Relaxed structures from a DFT study of O at the coincidence interface of Mo(110) with Al-terminated α-Al2O3(0001)

They can include metastable forms and reference structures, such as a clean host or a free molecule. Learned potentials proposed many of the starting structures, and made any amorphous part.

A periodic cell (Al32Mo70O49), relaxed in r2SCAN with the first 27 atoms held:
151
Lattice="6.3667 5.1451 0 -5.4572 7.7176 0 0.1768 0.0924 24.0714" pbc="T T T"
O 5.239 6.445 20.442
O 1.099 3.025 20.467
O 3.167 4.872 20.519
O 0.704 5.77 20.513
O -1.648 6.896 20.548
O 0.429 8.667 20.546
O -2.083 9.647 20.523
O 0.149 11.355 20.457
O -1.373 4.248 20.568
O 2.981 7.551 20.59
O -4.165 8.044 20.561
O 2.474 10.257 20.609
Al -0.515 2.808 21.089
Al 4.003 3.462 21.083
Al -3.272 6.664 21.111
Al 1.34 7.282 21.09
Mo -1.256 5.036 23.339
Mo 3.264 7.663 23.337
Mo 2.335 2.534 23.378
Mo 1.412 5.126 23.393
Mo -4.881 7.73 23.399
Mo 2.358 10.253 23.37
Mo 4.191 5.142 23.454
Mo -2.11 7.685 23.47
Mo -0.348 10.283 23.501
Mo 0.545 7.733 23.584
Mo -0.367 2.527 23.663
Mo 1.304 1.156 1.516
Mo 3.079 3.741 1.482
Mo -2.382 3.755 1.494
Mo 0.383 3.769 1.541
Mo -3.256 6.313 1.476
Mo -0.546 6.302 1.527
Mo 2.19 6.325 1.5
Mo -1.464 8.909 1.541
Mo 1.307 8.893 1.536
Mo 0.389 11.462 1.49
Mo 4.887 6.291 1.565
Mo -1.466 5.033 3.742
Mo 1.276 5.031 3.748
Mo 4.002 5.03 3.741
Mo -5.088 7.605 3.75
Mo -0.548 10.185 3.746
Mo 2.183 10.185 3.746
Mo -0.545 2.464 3.751
Mo 2.182 2.46 3.753
Mo -2.362 7.602 3.753
Mo 0.364 7.606 3.755
Mo 3.089 7.613 3.76
Mo 1.262 1.174 5.964
Mo -2.367 3.753 5.976
Mo 0.354 3.762 5.965
Mo 3.098 3.759 5.984
Mo -3.281 6.323 5.975
Mo -0.544 6.33 5.973
Mo 2.182 6.326 5.971
Mo 4.898 6.32 5.976
Mo -1.47 8.899 5.976
Mo 1.264 8.896 5.988
Mo 0.364 11.459 5.97
Mo -0.559 2.466 8.183
Mo 2.171 2.49 8.161
Mo -1.454 5.036 8.19
Mo 3.989 5.031 8.177
Mo 1.263 5.062 8.204
Mo -5.128 7.607 8.198
Mo -2.357 7.606 8.195
Mo 0.365 7.624 8.168
Mo 3.082 7.605 8.225
Mo -0.542 10.179 8.224
Mo 2.182 10.18 8.205
Mo 1.186 1.118 10.348
Mo -1.562 8.986 10.344
Mo -2.353 3.747 10.397
Mo 0.444 3.791 10.368
Mo -3.26 6.332 10.396
Mo 2.235 6.275 10.36
Mo 0.389 11.474 10.418
Mo 3.099 3.726 10.46
Mo 4.891 6.286 10.489
Mo -0.524 6.373 10.468
Mo 1.283 8.918 10.542
O -0.344 8.137 11.741
Mo 2.069 2.031 12.368
Mo -0.486 2.597 12.366
Mo -1.419 5.017 12.386
Mo 2.323 10.33 12.424
Al 2.97 7.681 12.865
Al 6.062 5.093 13.137
Al 1.668 4.673 13.16
Al -0.884 8.423 13.446
O 0.463 1.565 13.949
O 0.009 4.35 13.932
O 2.314 6.215 13.878
O -2.618 8.373 13.938
O 1.896 8.776 13.94
O 2.461 3.273 14.048
O 4.421 7.626 13.952
O 1.63 11.579 13.959
O 4.595 4.992 14.069
O -2.302 5.569 14.07
O -0.211 6.972 14.11
O -0.385 9.967 14.078
Al 4.079 3.505 14.928
Al -3.239 6.819 14.941
Al 1.301 7.338 15.004
Al -0.551 2.887 15.066
Al 1.948 1.801 15.327
Al -0.835 5.67 15.318
Al 3.802 6.192 15.251
Al 1.026 10.099 15.29
O 3.198 4.682 16.149
O -4.086 7.946 16.116
O 0.904 3.05 16.191
O -1.357 4.08 16.171
O 0.77 5.939 16.178
O 5.313 6.631 16.189
O -1.835 6.943 16.224
O 2.762 7.513 16.17
O 0.5 8.53 16.201
O -1.962 9.837 16.196
O 2.573 10.487 16.179
O 0.03 11.393 16.211
Al 1.631 4.582 17.065
Al 6.165 5.22 17.051
Al -1.112 8.451 17.097
Al 3.419 9.079 17.051
Al -0.444 2.835 17.626
Al 4.108 3.474 17.556
Al -3.177 6.68 17.584
Al 1.367 7.335 17.588
O 0.419 1.421 18.339
O 4.768 5.024 18.327
O 2.487 3.377 18.354
O 0.222 4.387 18.354
O -2.337 5.297 18.399
O 2.229 5.953 18.372
O -0.253 7.214 18.389
O 4.297 7.888 18.383
O -2.521 8.23 18.376
O 2.046 8.871 18.385
O -0.516 9.777 18.371
O 1.582 11.72 18.378
Al 1.913 1.761 19.397
Al -0.791 5.642 19.416
Al 3.764 6.282 19.387
Al 1.004 10.109 19.416
Al 1.652 4.522 19.634
Al 6.168 5.148 19.635
Al -1.103 8.385 19.681
Al 3.474 9.049 19.679

A periodic cell (Al32Mo70O49), relaxed in r2SCAN with the first 27 atoms held:
151
Lattice="6.3667 5.1451 0 -5.4572 7.7176 0 0.1768 0.0924 24.0714" pbc="T T T"
O 5.239 6.445 20.442
O 1.099 3.025 20.467
O 3.167 4.872 20.519
O 0.704 5.77 20.513
O -1.648 6.896 20.548
O 0.429 8.667 20.546
O -2.083 9.647 20.523
O 0.149 11.355 20.457
O -1.373 4.248 20.568
O 2.981 7.551 20.59
O -4.165 8.044 20.561
O 2.474 10.257 20.609
Al -0.515 2.808 21.089
Al 4.003 3.462 21.083
Al -3.272 6.664 21.111
Al 1.34 7.282 21.09
Mo -1.256 5.036 23.339
Mo 3.264 7.663 23.337
Mo 2.335 2.534 23.378
Mo 1.412 5.126 23.393
Mo -4.881 7.73 23.399
Mo 2.358 10.253 23.37
Mo 4.191 5.142 23.454
Mo -2.11 7.685 23.47
Mo -0.348 10.283 23.501
Mo 0.545 7.733 23.584
Mo -0.367 2.527 23.663
Mo 1.323 1.155 1.515
Mo 3.098 3.741 1.482
Mo -2.362 3.756 1.496
Mo 0.403 3.768 1.54
Mo -3.236 6.312 1.474
Mo -0.527 6.302 1.527
Mo 2.209 6.324 1.499
Mo -1.445 8.91 1.542
Mo 1.327 8.892 1.534
Mo 0.408 11.462 1.49
Mo 4.907 6.289 1.566
Mo -0.501 2.459 3.749
Mo -1.422 5.028 3.74
Mo 1.317 5.028 3.748
Mo 4.044 5.025 3.744
Mo -5.045 7.601 3.748
Mo -0.508 10.18 3.744
Mo 2.224 10.179 3.745
Mo 2.223 2.457 3.753
Mo -2.321 7.6 3.755
Mo 0.406 7.6 3.751
Mo 3.129 7.61 3.76
Mo 1.324 1.179 5.966
Mo -2.304 3.74 5.964
Mo 0.416 3.75 5.973
Mo 3.157 3.75 5.986
Mo -3.214 6.319 5.968
Mo -0.478 6.323 5.978
Mo 2.24 6.315 5.974
Mo 4.959 6.314 5.972
Mo -1.41 8.894 5.97
Mo 1.318 8.888 5.985
Mo 0.426 11.455 5.974
Mo -0.49 2.472 8.187
Mo 2.262 2.474 8.191
Mo -1.383 5.039 8.194
Mo 1.357 5.042 8.215
Mo 4.064 5.027 8.182
Mo -5.061 7.601 8.177
Mo -2.301 7.61 8.184
Mo 0.434 7.619 8.175
Mo 3.162 7.595 8.211
Mo -0.482 10.175 8.224
Mo 2.271 10.154 8.17
Mo 1.27 1.168 10.325
Mo 0.55 11.382 10.311
Mo -2.29 3.752 10.385
Mo 0.529 3.791 10.4
Mo 2.221 6.328 10.365
Mo -3.183 6.382 10.414
Mo -0.468 6.383 10.403
Mo 4.932 6.311 10.486
Mo -1.399 8.903 10.457
Mo 1.366 8.898 10.483
Mo 3.222 3.704 10.574
O 4.894 4.541 11.729
Mo 2.138 1.95 12.41
Mo -0.451 2.643 12.365
Mo -1.356 5.085 12.38
Mo 2.454 10.342 12.428
Al 2.961 7.702 12.871
Al 1.665 4.67 13.171
Al 5.947 5.107 13.195
Al -0.937 8.488 13.285
O 0 4.366 13.939
O 2.288 6.233 13.867
O 4.416 7.646 13.935
O 1.884 8.803 13.94
O 1.601 11.604 13.894
O 0.427 1.569 13.951
O -2.342 5.592 14.047
O -0.252 7.021 14.005
O -2.65 8.392 13.994
O 2.439 3.282 14.059
O -0.424 9.978 14.092
O 4.555 5.035 14.194
Al -3.282 6.839 14.931
Al 4.045 3.506 14.963
Al 1.25 7.361 14.963
Al -0.582 2.896 15.069
Al 1.922 1.806 15.349
Al -0.873 5.692 15.292
Al 3.756 6.21 15.313
Al 0.993 10.097 15.27
O 0.736 5.955 16.139
O -4.122 7.951 16.123
O 0.874 3.059 16.195
O -1.388 4.104 16.153
O 3.16 4.686 16.187
O 5.285 6.657 16.22
O -1.86 6.954 16.209
O 2.727 7.531 16.166
O 0.472 8.532 16.188
O -1.994 9.85 16.22
O 2.543 10.502 16.16
O 0.009 11.389 16.227
Al 3.398 9.1 17.044
Al 1.59 4.595 17.066
Al 6.138 5.219 17.058
Al -1.132 8.456 17.089
Al -0.461 2.829 17.631
Al 4.083 3.476 17.572
Al -3.195 6.688 17.578
Al 1.351 7.351 17.573
O 0.408 1.42 18.345
O 4.753 5.026 18.335
O 2.466 3.376 18.367
O 0.203 4.392 18.35
O -2.351 5.304 18.393
O 2.208 5.963 18.367
O -0.265 7.216 18.381
O 4.281 7.895 18.384
O -2.532 8.23 18.375
O 2.034 8.881 18.378
O -0.528 9.777 18.375
O 1.569 11.721 18.38
Al 1.909 1.763 19.398
Al -0.798 5.646 19.413
Al 3.755 6.285 19.388
Al 0.999 10.112 19.413
Al 1.648 4.523 19.635
Al 6.166 5.149 19.637
Al -1.105 8.386 19.677
Al 3.47 9.051 19.677

A periodic cell (Al32Mo70O49), relaxed in r2SCAN with the first 27 atoms held:
151
Lattice="6.3667 5.1451 0 -5.4572 7.7176 0 0.1768 0.0924 24.0714" pbc="T T T"
O 5.239 6.445 20.442
O 1.099 3.025 20.467
O 3.167 4.872 20.519
O 0.704 5.77 20.513
O -1.648 6.896 20.548
O 0.429 8.667 20.546
O -2.083 9.647 20.523
O 0.149 11.355 20.457
O -1.373 4.248 20.568
O 2.981 7.551 20.59
O -4.165 8.044 20.561
O 2.474 10.257 20.609
Al -0.515 2.808 21.089
Al 4.003 3.462 21.083
Al -3.272 6.664 21.111
Al 1.34 7.282 21.09
Mo -1.256 5.036 23.339
Mo 3.264 7.663 23.337
Mo 2.335 2.534 23.378
Mo 1.412 5.126 23.393
Mo -4.881 7.73 23.399
Mo 2.358 10.253 23.37
Mo 4.191 5.142 23.454
Mo -2.11 7.685 23.47
Mo -0.348 10.283 23.501
Mo 0.545 7.733 23.584
Mo -0.367 2.527 23.663
Mo 1.294 1.147 1.514
Mo -2.39 3.749 1.491
Mo 3.071 3.734 1.48
Mo 0.376 3.763 1.54
Mo -3.265 6.306 1.472
Mo -0.556 6.293 1.522
Mo 2.183 6.318 1.498
Mo -1.472 8.903 1.539
Mo 1.299 8.888 1.536
Mo 0.381 11.457 1.489
Mo 4.878 6.287 1.561
Mo -0.564 2.454 3.745
Mo -1.479 5.022 3.737
Mo 1.257 5.021 3.739
Mo 3.984 5.019 3.74
Mo -5.103 7.594 3.744
Mo -2.378 7.592 3.748
Mo -0.567 10.172 3.741
Mo 2.168 10.172 3.74
Mo 2.165 2.449 3.752
Mo 0.35 7.595 3.752
Mo 3.074 7.601 3.753
Mo 1.234 1.162 5.956
Mo -2.397 3.736 5.972
Mo 0.334 3.741 5.969
Mo 3.068 3.746 5.967
Mo -3.306 6.308 5.971
Mo -0.569 6.313 5.967
Mo 2.152 6.31 5.962
Mo 4.875 6.302 5.971
Mo -1.494 8.882 5.969
Mo 1.233 8.877 5.972
Mo 0.335 11.44 5.965
Mo -0.591 2.446 8.182
Mo 2.157 2.448 8.186
Mo -1.492 5.029 8.189
Mo 1.238 5.035 8.19
Mo 3.952 5.014 8.162
Mo -5.173 7.582 8.194
Mo -2.412 7.587 8.18
Mo 0.321 7.597 8.163
Mo 3.043 7.593 8.197
Mo -0.602 10.156 8.187
Mo 2.128 10.165 8.206
Mo 1.179 1.13 10.341
Mo -2.428 3.733 10.399
Mo 0.387 3.771 10.358
Mo -3.27 6.29 10.367
Mo -0.601 6.34 10.425
Mo 2.131 6.288 10.361
Mo 4.793 6.345 10.443
Mo -1.505 8.892 10.438
Mo 0.276 11.464 10.353
Mo 3.079 3.711 10.455
Mo 1.224 8.86 10.476
O -4.77 6.955 11.834
Mo 2.161 2.064 12.341
Mo -0.513 2.573 12.34
Mo -1.514 4.995 12.392
Mo 2.183 10.222 12.454
Al 3.015 7.563 12.794
Al 1.665 4.661 13.146
Al -0.939 8.453 13.293
Al 6.201 5.09 13.355
O 1.998 8.737 13.842
O 0.477 1.569 13.947
O 0.008 4.351 13.909
O 2.334 6.182 13.883
O 4.437 7.597 13.944
O -0.183 7.043 14.028
O -2.646 8.368 13.973
O 2.471 3.273 14.05
O 4.631 4.969 14.06
O -2.248 5.586 14.115
O -0.356 9.934 14.093
O 1.635 11.477 14.142
Al 4.085 3.486 14.926
Al -3.199 6.802 14.989
Al 1.314 7.366 14.957
Al -0.544 2.897 15.056
Al 3.807 6.189 15.248
Al 1.965 1.79 15.331
Al -0.805 5.689 15.288
Al 1.019 10.144 15.375
O 3.206 4.684 16.142
O 0.784 5.957 16.144
O 2.773 7.525 16.148
O -4.074 7.944 16.142
O 0.916 3.051 16.181
O -1.334 4.084 16.173
O 5.324 6.628 16.182
O -1.804 6.946 16.237
O 0.527 8.54 16.194
O -1.95 9.841 16.202
O 2.597 10.476 16.236
O 0.019 11.407 16.247
Al 1.636 4.592 17.051
Al 6.173 5.234 17.074
Al -1.099 8.453 17.095
Al 3.444 9.072 17.06
Al -0.434 2.845 17.617
Al 4.107 3.481 17.566
Al -3.166 6.674 17.604
Al 1.378 7.343 17.57
O 0.421 1.429 18.341
O 0.231 4.396 18.346
O 4.769 5.031 18.336
O 2.488 3.38 18.354
O -2.324 5.296 18.416
O 2.234 5.958 18.36
O -0.241 7.219 18.384
O 4.307 7.889 18.379
O -2.514 8.232 18.381
O 2.056 8.868 18.39
O -0.509 9.779 18.371
O 1.586 11.724 18.391
Al 1.915 1.762 19.399
Al -0.785 5.645 19.417
Al 3.765 6.285 19.386
Al 1.008 10.108 19.418
Al 1.654 4.523 19.629
Al 6.167 5.147 19.644
Al -1.101 8.385 19.68
Al 3.476 9.05 19.681

A periodic cell (Al32Mo70O49), relaxed in r2SCAN with the first 27 atoms held:
151
Lattice="6.3667 5.1451 0 -5.4572 7.7176 0 0.1768 0.0924 24.0714" pbc="T T T"
O 5.239 6.445 20.442
O 1.099 3.025 20.467
O 3.167 4.872 20.519
O 0.704 5.77 20.513
O -1.648 6.896 20.548
O 0.429 8.667 20.546
O -2.083 9.647 20.523
O 0.149 11.355 20.457
O -1.373 4.248 20.568
O 2.981 7.551 20.59
O -4.165 8.044 20.561
O 2.474 10.257 20.609
Al -0.515 2.808 21.089
Al 4.003 3.462 21.083
Al -3.272 6.664 21.111
Al 1.34 7.282 21.09
Mo -1.256 5.036 23.339
Mo 3.264 7.663 23.337
Mo 2.335 2.534 23.378
Mo 1.412 5.126 23.393
Mo -4.881 7.73 23.399
Mo 2.358 10.253 23.37
Mo 4.191 5.142 23.454
Mo -2.11 7.685 23.47
Mo -0.348 10.283 23.501
Mo 0.545 7.733 23.584
Mo -0.367 2.527 23.663
Mo 1.308 1.158 1.513
Mo 3.084 3.744 1.48
Mo -2.377 3.759 1.493
Mo 0.39 3.772 1.54
Mo -3.25 6.317 1.472
Mo -0.544 6.304 1.524
Mo 2.197 6.328 1.496
Mo -1.458 8.915 1.54
Mo 1.313 8.897 1.533
Mo 0.395 11.466 1.487
Mo 4.893 6.295 1.564
Mo -0.536 2.471 3.743
Mo -1.451 5.04 3.735
Mo 1.283 5.039 3.74
Mo 4.013 5.034 3.738
Mo -5.073 7.611 3.747
Mo -2.352 7.609 3.749
Mo 0.377 7.612 3.749
Mo -0.536 10.189 3.738
Mo 2.196 10.191 3.744
Mo 2.194 2.469 3.754
Mo 3.101 7.62 3.752
Mo 1.277 1.183 5.955
Mo -2.352 3.763 5.968
Mo 0.374 3.765 5.966
Mo 3.11 3.764 5.963
Mo -3.258 6.335 5.973
Mo -0.532 6.347 5.968
Mo 2.195 6.332 5.959
Mo 4.917 6.328 5.968
Mo -1.451 8.911 5.972
Mo 1.272 8.911 5.97
Mo 0.381 11.469 5.972
Mo -0.528 2.468 8.175
Mo 2.222 2.481 8.188
Mo 4.013 5.043 8.169
Mo -1.429 5.058 8.186
Mo 1.295 5.071 8.171
Mo -5.104 7.611 8.193
Mo -2.357 7.64 8.195
Mo 0.384 7.644 8.164
Mo 3.08 7.646 8.166
Mo -0.515 10.198 8.215
Mo 2.2 10.194 8.206
Mo 4.758 6.361 10.338
Mo 1.248 1.151 10.396
Mo 3.13 3.716 10.418
Mo -2.3 3.751 10.38
Mo 0.472 3.801 10.376
Mo 2.215 6.32 10.352
Mo -3.169 6.372 10.41
Mo -0.495 6.399 10.407
Mo -1.389 8.938 10.44
Mo 0.449 11.48 10.414
Mo 1.357 8.943 10.487
O 5.993 5.556 11.797
Mo 2.358 2.067 12.323
Mo -0.367 2.613 12.363
Mo -1.381 5.054 12.371
Mo 2.445 10.313 12.415
Al 2.976 7.677 12.86
Al 1.726 4.666 13.108
Al -0.888 8.436 13.295
Al 6.126 5.165 13.536
O 0.027 4.246 13.805
O 2.31 6.205 13.886
O 4.438 7.584 13.923
O -0.214 6.978 14.025
O -2.614 8.379 13.976
O 1.911 8.776 13.953
O 1.669 11.54 13.976
O 0.469 1.593 14.056
O 2.469 3.279 14.054
O 4.549 4.975 14.117
O -2.28 5.56 14.085
O -0.391 9.943 14.094
Al 4.068 3.468 14.96
Al -3.208 6.819 14.955
Al 1.281 7.339 14.975
Al -0.568 2.87 15.067
Al 1.941 1.803 15.324
Al -0.857 5.691 15.323
Al 3.762 6.185 15.287
Al 1.037 10.074 15.279
O -1.36 4.086 16.146
O 0.755 5.922 16.133
O -4.096 7.934 16.12
O 0.891 3.054 16.199
O 3.188 4.669 16.18
O 5.293 6.621 16.206
O -1.83 6.948 16.231
O 2.747 7.511 16.173
O 0.494 8.514 16.199
O -1.976 9.839 16.215
O 2.578 10.483 16.189
O 0.034 11.385 16.213
Al 1.613 4.579 17.066
Al 6.161 5.211 17.072
Al -1.114 8.456 17.1
Al 3.422 9.08 17.053
Al -0.44 2.828 17.631
Al 4.095 3.476 17.569
Al -3.183 6.676 17.591
Al 1.366 7.348 17.585
O 0.418 1.415 18.343
O 4.764 5.02 18.336
O 2.478 3.373 18.366
O 0.215 4.389 18.352
O -2.335 5.296 18.399
O 2.22 5.956 18.366
O -0.252 7.213 18.386
O 4.296 7.891 18.379
O -2.523 8.227 18.378
O 2.047 8.874 18.386
O -0.518 9.777 18.372
O 1.578 11.718 18.384
Al 1.913 1.76 19.402
Al -0.792 5.644 19.419
Al 3.76 6.282 19.389
Al 1.003 10.108 19.419
Al 1.651 4.522 19.636
Al 6.166 5.147 19.644
Al -1.104 8.384 19.683
Al 3.474 9.05 19.681

A periodic cell (Al32Mo70O49), relaxed in r2SCAN with the first 27 atoms held:
151
Lattice="6.3667 5.1451 0 -5.4572 7.7176 0 0.1768 0.0924 24.0714" pbc="T T T"
O 5.239 6.445 20.442
O 1.099 3.025 20.467
O 3.167 4.872 20.519
O 0.704 5.77 20.513
O -1.648 6.896 20.548
O 0.429 8.667 20.546
O -2.083 9.647 20.523
O 0.149 11.355 20.457
O -1.373 4.248 20.568
O 2.981 7.551 20.59
O -4.165 8.044 20.561
O 2.474 10.257 20.609
Al -0.515 2.808 21.089
Al 4.003 3.462 21.083
Al -3.272 6.664 21.111
Al 1.34 7.282 21.09
Mo -1.256 5.036 23.339
Mo 3.264 7.663 23.337
Mo 2.335 2.534 23.378
Mo 1.412 5.126 23.393
Mo -4.881 7.73 23.399
Mo 2.358 10.253 23.37
Mo 4.191 5.142 23.454
Mo -2.11 7.685 23.47
Mo -0.348 10.283 23.501
Mo 0.545 7.733 23.584
Mo -0.367 2.527 23.663
Mo 1.292 1.135 1.516
Mo -2.393 3.736 1.498
Mo 3.069 3.721 1.482
Mo 0.373 3.75 1.543
Mo -3.267 6.293 1.474
Mo -0.557 6.283 1.525
Mo 2.18 6.304 1.5
Mo -1.475 8.89 1.542
Mo 1.297 8.872 1.539
Mo 0.378 11.444 1.491
Mo 4.875 6.272 1.564
Mo -1.485 4.995 3.743
Mo 1.256 4.995 3.746
Mo 3.984 4.994 3.745
Mo -0.568 10.148 3.748
Mo 2.162 10.149 3.749
Mo -0.566 2.428 3.753
Mo 2.161 2.424 3.753
Mo -5.107 7.568 3.753
Mo -2.384 7.565 3.753
Mo 0.345 7.568 3.752
Mo 3.07 7.578 3.761
Mo 1.226 1.122 5.97
Mo -2.4 3.695 5.974
Mo 0.318 3.692 5.968
Mo 3.062 3.699 5.981
Mo -3.312 6.273 5.974
Mo -0.574 6.274 5.973
Mo 2.147 6.265 5.973
Mo 4.866 6.26 5.979
Mo -1.5 8.845 5.965
Mo 1.235 8.842 5.985
Mo 0.331 11.405 5.985
Mo 0.31 7.567 8.146
Mo -0.603 2.382 8.205
Mo 2.157 2.377 8.178
Mo -1.505 4.976 8.186
Mo 1.244 4.974 8.193
Mo 3.948 4.955 8.187
Mo -5.179 7.53 8.206
Mo -2.423 7.545 8.184
Mo 3.051 7.527 8.232
Mo -0.592 10.107 8.214
Mo 2.129 10.105 8.211
Mo 0.373 3.682 10.328
Mo 2.06 6.267 10.318
Mo 1.129 1.055 10.37
Mo -2.404 3.683 10.431
Mo -3.281 6.292 10.407
Mo -0.571 6.286 10.38
Mo -1.487 8.834 10.436
Mo 0.382 11.348 10.429
Mo 3.07 3.579 10.466
Mo 1.246 8.834 10.495
Mo 4.803 6.179 10.581
O 3.052 5.182 11.773
Mo 2.101 1.898 12.392
Mo -0.483 2.596 12.371
Mo -1.411 5.012 12.372
Mo 2.251 10.314 12.417
Al 2.99 7.757 12.927
Al 1.815 4.732 13.161
Al 6.094 5.134 13.176
Al -0.913 8.497 13.289
O 0.083 4.381 13.873
O 2.33 6.302 13.922
O 0.487 1.596 13.964
O 2.513 3.286 13.979
O -0.189 7.075 14.035
O 4.455 7.67 13.97
O -2.615 8.394 14.002
O 1.952 8.852 13.992
O 1.65 11.604 13.963
O 4.624 5.032 14.1
O -2.253 5.61 14.06
O -0.359 9.982 14.082
Al 4.101 3.523 14.921
Al -3.216 6.832 14.944
Al 1.292 7.396 15.002
Al -0.512 2.933 15.063
Al 1.969 1.806 15.343
Al -0.814 5.724 15.277
Al 3.812 6.231 15.277
Al 1.037 10.124 15.3
O 3.201 4.705 16.14
O -4.076 7.956 16.132
O 0.933 3.077 16.18
O -1.33 4.121 16.152
O 0.775 5.975 16.151
O 5.335 6.669 16.2
O -1.814 6.967 16.219
O 2.772 7.549 16.186
O 0.513 8.56 16.216
O -1.949 9.867 16.202
O 2.591 10.515 16.183
O 0.04 11.413 16.218
Al 3.444 9.107 17.048
Al 1.635 4.613 17.057
Al 6.173 5.237 17.056
Al -1.103 8.468 17.093
Al -0.434 2.845 17.623
Al 4.111 3.486 17.555
Al -3.172 6.695 17.579
Al 1.379 7.365 17.588
O 0.426 1.433 18.341
O 0.229 4.401 18.346
O 4.771 5.037 18.326
O 2.491 3.39 18.355
O -2.329 5.311 18.397
O 2.231 5.969 18.366
O -0.243 7.225 18.389
O 4.308 7.905 18.384
O -2.514 8.241 18.375
O 2.057 8.891 18.39
O -0.513 9.788 18.374
O 1.587 11.73 18.383
Al 1.917 1.766 19.397
Al -0.788 5.649 19.411
Al 3.766 6.288 19.385
Al 1.007 10.115 19.414
Al 1.653 4.524 19.631
Al 6.169 5.149 19.637
Al -1.101 8.387 19.678
Al 3.475 9.053 19.678

A periodic cell (Al32Mo70O49), relaxed in r2SCAN with the first 27 atoms held:
151
Lattice="6.3667 5.1451 0 -5.4572 7.7176 0 0.1768 0.0924 24.0714" pbc="T T T"
O 5.239 6.445 20.442
O 1.099 3.025 20.467
O 3.167 4.872 20.519
O 0.704 5.77 20.513
O -1.648 6.896 20.548
O 0.429 8.667 20.546
O -2.083 9.647 20.523
O 0.149 11.355 20.457
O -1.373 4.248 20.568
O 2.981 7.551 20.59
O -4.165 8.044 20.561
O 2.474 10.257 20.609
Al -0.515 2.808 21.089
Al 4.003 3.462 21.083
Al -3.272 6.664 21.111
Al 1.34 7.282 21.09
Mo -1.256 5.036 23.339
Mo 3.264 7.663 23.337
Mo 2.335 2.534 23.378
Mo 1.412 5.126 23.393
Mo -4.881 7.73 23.399
Mo 2.358 10.253 23.37
Mo 4.191 5.142 23.454
Mo -2.11 7.685 23.47
Mo -0.348 10.283 23.501
Mo 0.545 7.733 23.584
Mo -0.367 2.527 23.663
Mo 1.309 1.157 1.518
Mo 3.086 3.743 1.483
Mo -2.375 3.759 1.497
Mo 0.391 3.772 1.54
Mo -3.249 6.316 1.476
Mo -0.541 6.304 1.529
Mo 2.197 6.327 1.502
Mo -1.457 8.912 1.542
Mo 1.315 8.894 1.538
Mo 0.395 11.465 1.49
Mo 4.894 6.295 1.569
Mo -1.448 5.034 3.744
Mo 1.289 5.035 3.748
Mo 4.017 5.032 3.749
Mo -0.535 10.188 3.748
Mo 2.195 10.187 3.749
Mo -0.535 2.468 3.753
Mo 2.195 2.465 3.757
Mo -5.071 7.609 3.752
Mo -2.351 7.605 3.757
Mo 0.379 7.609 3.757
Mo 3.103 7.618 3.763
Mo 1.273 1.187 5.967
Mo -2.355 3.754 5.983
Mo 0.378 3.76 5.977
Mo 3.116 3.763 5.989
Mo -3.258 6.329 5.976
Mo -0.523 6.333 5.98
Mo 2.203 6.328 5.976
Mo 4.921 6.324 5.979
Mo -1.451 8.906 5.976
Mo 1.282 8.901 5.985
Mo 0.383 11.463 5.981
Mo -0.541 2.474 8.207
Mo 2.218 2.482 8.196
Mo 4.013 5.039 8.191
Mo -1.43 5.052 8.209
Mo 1.301 5.056 8.202
Mo -5.111 7.611 8.198
Mo -2.369 7.626 8.171
Mo 0.398 7.63 8.169
Mo 3.122 7.606 8.219
Mo -0.525 10.183 8.21
Mo 2.196 10.183 8.216
Mo 1.205 1.142 10.351
Mo -2.349 3.772 10.45
Mo 0.485 3.756 10.397
Mo 2.211 6.286 10.383
Mo -3.233 6.364 10.409
Mo -0.555 6.45 10.353
Mo -1.431 8.903 10.437
Mo 0.411 11.457 10.436
Mo 3.171 3.658 10.462
Mo 4.879 6.285 10.514
Mo 1.315 8.934 10.476
O 0.698 5.504 11.771
Mo 2.127 2.011 12.39
Mo -0.494 2.563 12.382
Mo -1.318 5.087 12.406
Mo 2.277 10.338 12.403
Al 2.989 7.708 12.874
Al 1.639 4.687 13.223
Al 6.053 5.094 13.156
Al -0.942 8.471 13.29
O 2.32 6.23 13.881
O 1.917 8.795 13.935
O 0.453 1.562 13.959
O -0.001 4.34 13.985
O -2.316 5.548 14.021
O -0.234 7.022 14.024
O 4.424 7.624 13.964
O -2.642 8.381 13.985
O 1.619 11.581 13.97
O 2.445 3.28 14.065
O 4.582 4.987 14.076
O -0.395 9.954 14.085
Al 4.073 3.497 14.933
Al -3.243 6.819 14.932
Al 1.273 7.362 14.971
Al -0.56 2.88 15.083
Al 1.943 1.79 15.346
Al -0.84 5.666 15.303
Al 3.786 6.194 15.255
Al 1.015 10.102 15.283
O 0.76 5.947 16.144
O -4.09 7.935 16.133
O 0.896 3.043 16.205
O -1.366 4.084 16.174
O 3.188 4.683 16.152
O 5.302 6.627 16.198
O -1.835 6.934 16.201
O 2.748 7.52 16.164
O 0.494 8.531 16.193
O -1.97 9.842 16.21
O 2.572 10.486 16.167
O 0.023 11.391 16.215
Al 3.412 9.081 17.048
Al 1.621 4.588 17.062
Al 6.155 5.215 17.056
Al -1.115 8.449 17.087
Al -0.447 2.833 17.635
Al 4.1 3.47 17.559
Al -3.186 6.68 17.575
Al 1.366 7.343 17.573
O 0.415 1.418 18.344
O 4.763 5.021 18.331
O 2.481 3.377 18.359
O 0.218 4.392 18.351
O -2.342 5.3 18.397
O 2.222 5.956 18.364
O -0.254 7.213 18.379
O 4.293 7.888 18.385
O -2.522 8.226 18.371
O 2.044 8.874 18.382
O -0.519 9.774 18.372
O 1.577 11.716 18.379
Al 1.913 1.76 19.397
Al -0.794 5.645 19.413
Al 3.761 6.282 19.385
Al 1.003 10.11 19.414
Al 1.651 4.523 19.633
Al 6.167 5.148 19.636
Al -1.103 8.385 19.676
Al 3.472 9.05 19.677
